Relaxed surfaces of CaHfN2 (R-3m)

Miller indices refer to the conventional cell with roughly a = 3.3 Å, c = 16.6 Å. A slab's termination, or an adsorbate's site, needn't be the most stable one. Unless it was free, the lattice is the bulk crystal's, which may come from another functional.

A (10-14) slab (10 Ca, 10 Hf and 20 N atoms), relaxed in r2SCAN with the first 10 atoms held:
40
Lattice="3.2786 0 0 0 6.7458 0 0 0 36.4043" pbc="T T F"
N 1.639 4.887 14.794
N 0 3.452 16.91
Ca 1.639 1.594 17.027
Hf 1.639 4.966 17.027
N 0 6.48 17.144
N 1.639 5.046 19.26
Ca 0 3.187 19.377
Hf 0 6.56 19.377
N 1.639 1.328 19.494
N 0 6.639 21.61
Ca 1.639 1.945 7.498
N 0 3.864 7.614
N 0 0.107 7.784
Hf 1.639 5.285 7.79
N 1.639 5.403 9.861
Hf 0 0.242 9.951
Ca 0 3.527 9.986
N 1.639 1.696 10.085
N 0 0.266 12.213
Hf 1.639 1.775 12.342
Ca 1.639 5.157 12.313
N 0 3.294 12.45
N 1.639 1.855 14.56
Hf 0 3.378 14.676
Ca 0 6.743 14.678
Hf 1.639 1.403 21.729
Ca 1.639 4.783 21.726
N 0 2.926 21.844
N 1.639 1.486 23.955
Hf 0 3.006 24.063
Ca 0 6.369 24.091
N 1.639 4.514 24.191
N 0 3.085 26.319
Ca 1.639 1.253 26.418
Hf 1.639 4.538 26.453
N 0 6.123 26.543
N 1.639 4.674 28.62
Hf 0 6.241 28.614
N 1.639 0.917 28.79
Ca 0 2.835 28.906
